Relaxed structures from a DFT study of CHCCH adsorbed on Si-terminated IrSi(011) (axes b < a < c)

They can include metastable forms and reference structures, such as a clean host or a free molecule. Learned potentials proposed many of the starting structures, and made any amorphous part.

A slab (C3H2Ir48Si48), relaxed in rev-vdW-DF2 with the first 48 atoms held:
101
Lattice="13.176 0 0 -5.5698 11.9409 0 0 0 22.5" pbc="T T F"
Si 6.923 2.416 6
Si -0.296 2.818 6
Si 2.237 5.401 6
Si 8.194 5.803 6
Si -2.449 8.386 6
Si 3.507 8.788 6
Si 6.04 11.371 6
Si -1.179 11.774 6
Ir 0.398 0.6 6.788
Ir 4.62 2.107 6.788
Ir 8.888 3.585 6.788
Ir -0.066 5.092 6.788
Ir 4.201 6.571 6.788
Ir 8.423 8.078 6.788
Ir -0.485 9.556 6.788
Ir 3.737 11.063 6.788
Ir 6.696 0.194 7.05
Ir 10.963 1.672 7.05
Ir 2.009 3.179 7.05
Ir 6.277 4.657 7.05
Ir -2.677 6.164 7.05
Ir 1.59 7.643 7.05
Ir 5.812 9.15 7.05
Ir -3.096 10.628 7.05
Si 2.703 0.961 7.837
Si 8.66 1.364 7.837
Si 11.193 3.947 7.837
Si 3.973 4.349 7.837
Si 6.506 6.932 7.837
Si -0.713 7.334 7.837
Si 1.82 9.917 7.837
Si 7.777 10.319 7.837
Si 12.434 0.724 8.916
Si 5.215 1.126 8.916
Si 7.747 3.709 8.916
Si 0.528 4.111 8.916
Si 3.061 6.694 8.916
Si 9.018 7.096 8.916
Si -1.625 9.68 8.916
Si 4.331 10.082 8.916
Ir 10.131 0.415 9.704
Ir 1.222 1.894 9.704
Ir 5.444 3.401 9.704
Ir 9.712 4.879 9.704
Ir 0.758 6.386 9.704
Ir 5.025 7.864 9.704
Ir -3.929 9.371 9.704
Ir 0.339 10.849 9.704
Ir 7.523 1.496 9.921
Ir -1.374 2.968 9.91
Ir 2.836 4.485 9.911
Ir -1.852 7.459 9.893
Ir 2.42 8.938 9.917
Ir 6.638 10.465 9.913
Ir -2.264 11.923 9.903
Ir 7.126 6.005 9.976
Si 3.506 2.264 10.725
Si 9.516 2.626 10.724
Si -1.128 5.237 10.72
Si 4.801 5.645 10.73
Si 7.281 8.294 10.747
Si 2.639 11.209 10.729
Si 0.116 8.611 10.785
Si -4.556 11.609 10.754
Si -3.279 8.478 11.743
Si 8.541 4.985 11.823
Si 0.085 2.082 11.899
Si 6.114 2.428 11.881
Si 1.412 5.468 11.89
Si 3.923 8.083 11.895
Si -0.804 10.993 11.877
Si 5.27 11.372 11.907
Ir -2.647 6.208 12.482
Ir 6.809 0.193 12.556
Ir 10.961 1.791 12.562
Ir 2.125 3.241 12.558
Ir 6.239 4.765 12.553
Ir 1.556 7.776 12.611
Ir -3.089 10.781 12.566
Ir 8.008 7.147 12.714
Ir 6.031 9.175 12.661
Ir 4.17 1.291 12.768
Ir 8.355 2.805 12.783
Ir -0.522 4.331 12.809
Ir 3.665 5.846 12.789
Ir 3.299 10.243 12.784
Ir 7.496 11.776 12.824
Ir -1.098 8.759 12.889
Si 9.083 0.568 13.401
Si 1.849 1.016 13.418
Si 4.376 3.572 13.393
Si 10.35 3.978 13.402
Si 5.669 6.972 13.45
Si 0.946 9.932 13.452
Si 8.331 9.492 13.593
Si -0.22 6.539 13.692
C -2.674 7.477 14.161
C 9.118 7.936 14.435
C -1.428 7.502 14.812
H 8.696 7.55 15.375
H -1.246 8.053 15.743

A slab (C3H2Ir48Si48), relaxed in rev-vdW-DF2 with the first 48 atoms held:
101
Lattice="13.176 0 0 -5.5698 11.9409 0 0 0 22.5" pbc="T T F"
Si 6.923 2.416 6
Si -0.296 2.818 6
Si 2.237 5.401 6
Si 8.194 5.803 6
Si -2.449 8.386 6
Si 3.507 8.788 6
Si 6.04 11.371 6
Si -1.179 11.774 6
Ir 0.398 0.6 6.788
Ir 4.62 2.107 6.788
Ir 8.888 3.585 6.788
Ir -0.066 5.092 6.788
Ir 4.201 6.571 6.788
Ir 8.423 8.078 6.788
Ir -0.485 9.556 6.788
Ir 3.737 11.063 6.788
Ir 6.696 0.194 7.05
Ir 10.963 1.672 7.05
Ir 2.009 3.179 7.05
Ir 6.277 4.657 7.05
Ir -2.677 6.164 7.05
Ir 1.59 7.643 7.05
Ir 5.812 9.15 7.05
Ir -3.096 10.628 7.05
Si 2.703 0.961 7.837
Si 8.66 1.364 7.837
Si 11.193 3.947 7.837
Si 3.973 4.349 7.837
Si 6.506 6.932 7.837
Si -0.713 7.334 7.837
Si 1.82 9.917 7.837
Si 7.777 10.319 7.837
Si 12.434 0.724 8.916
Si 5.215 1.126 8.916
Si 7.747 3.709 8.916
Si 0.528 4.111 8.916
Si 3.061 6.694 8.916
Si 9.018 7.096 8.916
Si -1.625 9.68 8.916
Si 4.331 10.082 8.916
Ir 10.131 0.415 9.704
Ir 1.222 1.894 9.704
Ir 5.444 3.401 9.704
Ir 9.712 4.879 9.704
Ir 0.758 6.386 9.704
Ir 5.025 7.864 9.704
Ir -3.929 9.371 9.704
Ir 0.339 10.849 9.704
Ir 7.521 1.517 9.875
Ir -1.382 2.971 9.908
Ir 2.834 4.488 9.908
Ir 7.112 5.955 9.909
Ir -1.848 7.471 9.909
Ir 6.636 10.458 9.901
Ir -2.262 11.925 9.909
Ir 2.442 8.963 9.954
Si 3.509 2.269 10.718
Si -1.179 5.251 10.738
Si 4.82 5.624 10.732
Si 7.321 8.236 10.723
Si 0.127 8.617 10.749
Si 2.636 11.259 10.682
Si -4.562 11.604 10.729
Si 9.502 2.639 10.751
Si 0.066 2.106 11.879
Si 6.116 2.466 11.864
Si 8.581 5.087 11.887
Si 1.423 5.448 11.887
Si 3.878 8.027 11.876
Si -3.255 8.428 11.879
Si -0.787 11.029 11.914
Si 5.187 11.423 11.883
Ir 6.831 0.24 12.424
Ir 5.936 9.189 12.525
Ir 10.937 1.806 12.585
Ir 2.135 3.227 12.555
Ir 6.274 4.795 12.578
Ir -2.543 6.215 12.58
Ir 1.555 7.769 12.572
Ir -3.113 10.773 12.565
Ir 3.239 10.178 12.689
Ir 4.172 1.299 12.759
Ir 8.336 2.834 12.803
Ir -0.513 4.291 12.787
Ir 3.667 5.814 12.787
Ir 7.98 7.281 12.783
Ir -1.031 8.813 12.787
Ir 7.446 11.796 12.777
Si 1.829 1.018 13.391
Si 4.394 3.572 13.405
Si 10.324 3.99 13.408
Si -0.292 6.572 13.434
Si 5.648 6.985 13.409
Si 8.183 9.566 13.392
Si 9.017 0.608 13.516
Si 0.942 9.971 13.596
C 3.648 11.168 14.826
H 4.642 10.83 15.132
C 1.232 10.417 15.416
C 2.504 10.709 15.382
H 0.511 10.627 16.206

A slab (C3H2Ir48Si48), relaxed in rev-vdW-DF2 with the first 48 atoms held:
101
Lattice="13.176 0 0 -5.5698 11.9409 0 0 0 22.5" pbc="T T F"
Si 6.923 2.416 6
Si -0.296 2.818 6
Si 2.237 5.401 6
Si 8.194 5.803 6
Si -2.449 8.386 6
Si 3.507 8.788 6
Si 6.04 11.371 6
Si -1.179 11.774 6
Ir 0.398 0.6 6.788
Ir 4.62 2.107 6.788
Ir 8.888 3.585 6.788
Ir -0.066 5.092 6.788
Ir 4.201 6.571 6.788
Ir 8.423 8.078 6.788
Ir -0.485 9.556 6.788
Ir 3.737 11.063 6.788
Ir 6.696 0.194 7.05
Ir 10.963 1.672 7.05
Ir 2.009 3.179 7.05
Ir 6.277 4.657 7.05
Ir -2.677 6.164 7.05
Ir 1.59 7.643 7.05
Ir 5.812 9.15 7.05
Ir -3.096 10.628 7.05
Si 2.703 0.961 7.837
Si 8.66 1.364 7.837
Si 11.193 3.947 7.837
Si 3.973 4.349 7.837
Si 6.506 6.932 7.837
Si -0.713 7.334 7.837
Si 1.82 9.917 7.837
Si 7.777 10.319 7.837
Si 12.434 0.724 8.916
Si 5.215 1.126 8.916
Si 7.747 3.709 8.916
Si 0.528 4.111 8.916
Si 3.061 6.694 8.916
Si 9.018 7.096 8.916
Si -1.625 9.68 8.916
Si 4.331 10.082 8.916
Ir 10.131 0.415 9.704
Ir 1.222 1.894 9.704
Ir 5.444 3.401 9.704
Ir 9.712 4.879 9.704
Ir 0.758 6.386 9.704
Ir 5.025 7.864 9.704
Ir -3.929 9.371 9.704
Ir 0.339 10.849 9.704
Ir -1.368 2.979 9.905
Ir 2.833 4.483 9.9
Ir -1.848 7.474 9.896
Ir 2.428 8.954 9.92
Ir 6.634 10.456 9.912
Ir -2.256 11.93 9.914
Ir 7.551 1.539 9.978
Ir 7.1 5.946 9.988
Si 3.504 2.268 10.719
Si 9.536 2.672 10.727
Si -1.17 5.261 10.725
Si 4.799 5.64 10.729
Si 7.31 8.255 10.733
Si 0.137 8.616 10.741
Si -4.552 11.601 10.733
Si 2.62 11.231 10.761
Si 6.082 2.468 11.839
Si 0.066 2.098 11.867
Si 8.625 5.073 11.896
Si 1.466 5.483 11.877
Si 3.921 8.107 11.883
Si -3.232 8.445 11.873
Si -0.768 11.07 11.886
Si 5.236 11.439 11.884
Ir 10.919 1.857 12.546
Ir 2.124 3.242 12.538
Ir -2.51 6.23 12.525
Ir 6.823 0.252 12.624
Ir 1.617 7.8 12.594
Ir 5.968 9.231 12.596
Ir -3.087 10.784 12.58
Ir 4.168 1.324 12.786
Ir -0.481 4.293 12.758
Ir 3.722 5.854 12.806
Ir 8 7.278 12.755
Ir -0.998 8.821 12.795
Ir 3.314 10.286 12.812
Ir 7.472 11.81 12.783
Ir 8.291 2.82 12.862
Ir 6.327 4.747 12.879
Si 1.831 1.034 13.404
Si 4.309 3.598 13.379
Si -0.282 6.576 13.406
Si 5.677 7.033 13.435
Si 8.224 9.557 13.409
Si 0.968 9.988 13.423
Si 9.108 0.62 13.46
Si 10.485 4.013 13.636
C 7.091 3.652 14.487
C 8.416 3.837 14.804
H 6.474 2.94 15.049
C 9.6 4.257 15.24
H 9.777 4.88 16.119

A slab (C3H2Ir48Si48), relaxed in rev-vdW-DF2 with the first 48 atoms held:
101
Lattice="13.176 0 0 -5.5698 11.9409 0 0 0 22.5" pbc="T T F"
Si 6.923 2.416 6
Si -0.296 2.818 6
Si 2.237 5.401 6
Si 8.194 5.803 6
Si -2.449 8.386 6
Si 3.507 8.788 6
Si 6.04 11.371 6
Si -1.179 11.774 6
Ir 0.398 0.6 6.788
Ir 4.62 2.107 6.788
Ir 8.888 3.585 6.788
Ir -0.066 5.092 6.788
Ir 4.201 6.571 6.788
Ir 8.423 8.078 6.788
Ir -0.485 9.556 6.788
Ir 3.737 11.063 6.788
Ir 6.696 0.194 7.05
Ir 10.963 1.672 7.05
Ir 2.009 3.179 7.05
Ir 6.277 4.657 7.05
Ir -2.677 6.164 7.05
Ir 1.59 7.643 7.05
Ir 5.812 9.15 7.05
Ir -3.096 10.628 7.05
Si 2.703 0.961 7.837
Si 8.66 1.364 7.837
Si 11.193 3.947 7.837
Si 3.973 4.349 7.837
Si 6.506 6.932 7.837
Si -0.713 7.334 7.837
Si 1.82 9.917 7.837
Si 7.777 10.319 7.837
Si 12.434 0.724 8.916
Si 5.215 1.126 8.916
Si 7.747 3.709 8.916
Si 0.528 4.111 8.916
Si 3.061 6.694 8.916
Si 9.018 7.096 8.916
Si -1.625 9.68 8.916
Si 4.331 10.082 8.916
Ir 10.131 0.415 9.704
Ir 1.222 1.894 9.704
Ir 5.444 3.401 9.704
Ir 9.712 4.879 9.704
Ir 0.758 6.386 9.704
Ir 5.025 7.864 9.704
Ir -3.929 9.371 9.704
Ir 0.339 10.849 9.704
Ir 7.522 1.502 9.91
Ir -1.374 2.976 9.909
Ir 2.821 4.472 9.895
Ir 7.122 5.96 9.878
Ir -1.851 7.475 9.911
Ir 2.432 8.947 9.906
Ir 6.64 10.456 9.909
Ir -2.26 11.933 9.914
Si 9.506 2.648 10.73
Si -1.18 5.258 10.739
Si 4.813 5.643 10.671
Si 7.297 8.242 10.746
Si 0.132 8.626 10.736
Si 2.635 11.224 10.736
Si 3.526 2.263 10.762
Si -4.554 11.603 10.752
Si 0.117 2.134 11.887
Si 6.107 2.501 11.923
Si 8.603 5.119 11.864
Si 1.435 5.467 11.864
Si 3.955 8.073 11.928
Si -3.24 8.471 11.89
Si -0.786 11.112 11.891
Si 5.274 11.434 11.886
Ir 6.277 4.832 12.423
Ir 6.855 0.282 12.574
Ir 10.981 1.843 12.577
Ir 2.179 3.258 12.55
Ir -2.527 6.255 12.589
Ir 1.611 7.813 12.554
Ir 5.968 9.218 12.599
Ir -3.083 10.804 12.607
Ir 3.68 5.825 12.672
Ir 4.214 1.367 12.835
Ir 8.372 2.877 12.783
Ir -0.487 4.328 12.798
Ir 7.985 7.284 12.773
Ir -0.995 8.853 12.8
Ir 3.322 10.284 12.792
Ir 7.501 11.841 12.815
Si 9.104 0.633 13.398
Si 1.874 1.069 13.433
Si 10.347 4.036 13.404
Si -0.27 6.616 13.399
Si 8.199 9.57 13.418
Si 0.988 10.008 13.396
Si 4.436 3.666 13.647
Si 5.662 6.945 13.64
C 4.21 4.335 15.415
C 5.746 6.428 15.459
C 4.959 5.392 15.657
H 3.262 4.13 15.922
H 6.638 6.635 16.057

A slab (C3H2Ir48Si48), relaxed in rev-vdW-DF2 with the first 48 atoms held:
101
Lattice="13.176 0 0 -5.5698 11.9409 0 0 0 22.5" pbc="T T F"
Si 6.923 2.416 6
Si -0.296 2.818 6
Si 2.237 5.401 6
Si 8.194 5.803 6
Si -2.449 8.386 6
Si 3.507 8.788 6
Si 6.04 11.371 6
Si -1.179 11.774 6
Ir 0.398 0.6 6.788
Ir 4.62 2.107 6.788
Ir 8.888 3.585 6.788
Ir -0.066 5.092 6.788
Ir 4.201 6.571 6.788
Ir 8.423 8.078 6.788
Ir -0.485 9.556 6.788
Ir 3.737 11.063 6.788
Ir 6.696 0.194 7.05
Ir 10.963 1.672 7.05
Ir 2.009 3.179 7.05
Ir 6.277 4.657 7.05
Ir -2.677 6.164 7.05
Ir 1.59 7.643 7.05
Ir 5.812 9.15 7.05
Ir -3.096 10.628 7.05
Si 2.703 0.961 7.837
Si 8.66 1.364 7.837
Si 11.193 3.947 7.837
Si 3.973 4.349 7.837
Si 6.506 6.932 7.837
Si -0.713 7.334 7.837
Si 1.82 9.917 7.837
Si 7.777 10.319 7.837
Si 12.434 0.724 8.916
Si 5.215 1.126 8.916
Si 7.747 3.709 8.916
Si 0.528 4.111 8.916
Si 3.061 6.694 8.916
Si 9.018 7.096 8.916
Si -1.625 9.68 8.916
Si 4.331 10.082 8.916
Ir 10.131 0.415 9.704
Ir 1.222 1.894 9.704
Ir 5.444 3.401 9.704
Ir 9.712 4.879 9.704
Ir 0.758 6.386 9.704
Ir 5.025 7.864 9.704
Ir -3.929 9.371 9.704
Ir 0.339 10.849 9.704
Ir 7.525 1.509 9.906
Ir -1.375 2.983 9.915
Ir 2.835 4.495 9.913
Ir 7.118 5.965 9.913
Ir -1.856 7.465 9.906
Ir 6.639 10.46 9.91
Ir -2.255 11.936 9.908
Ir 2.432 8.951 9.956
Si 3.516 2.274 10.74
Si 4.83 5.635 10.734
Si 7.312 8.246 10.748
Si 0.144 8.619 10.722
Si 2.605 11.255 10.744
Si -4.559 11.612 10.739
Si 9.509 2.654 10.755
Si -1.188 5.265 10.765
Si 0.108 2.16 11.885
Si 6.151 2.516 11.882
Si 8.614 5.143 11.895
Si 1.429 5.513 11.884
Si 3.926 8.125 11.87
Si -3.243 8.461 11.88
Si -0.732 11.096 11.907
Si 5.263 11.48 11.886
Ir 6.857 0.313 12.598
Ir 10.989 1.867 12.615
Ir 2.17 3.291 12.58
Ir 6.299 4.849 12.6
Ir -2.523 6.262 12.632
Ir 1.634 7.841 12.612
Ir 5.965 9.265 12.592
Ir -3.067 10.814 12.553
Ir -1.004 8.845 12.702
Ir 4.207 1.353 12.804
Ir 8.383 2.896 12.813
Ir -0.476 4.353 12.805
Ir 3.696 5.883 12.78
Ir 7.997 7.335 12.818
Ir 3.301 10.304 12.765
Ir 7.503 11.853 12.812
Si 9.1 0.64 13.42
Si 1.876 1.071 13.398
Si 4.419 3.636 13.409
Si 10.357 4.056 13.43
Si 5.667 7.044 13.411
Si 8.227 9.619 13.409
Si -0.306 6.635 13.568
Si 0.973 10.059 13.591
C 1.074 7.062 14.817
H 1.824 6.319 15.105
C 1.036 8.303 15.352
C 0.794 9.58 15.429
H 0.349 10.138 16.251
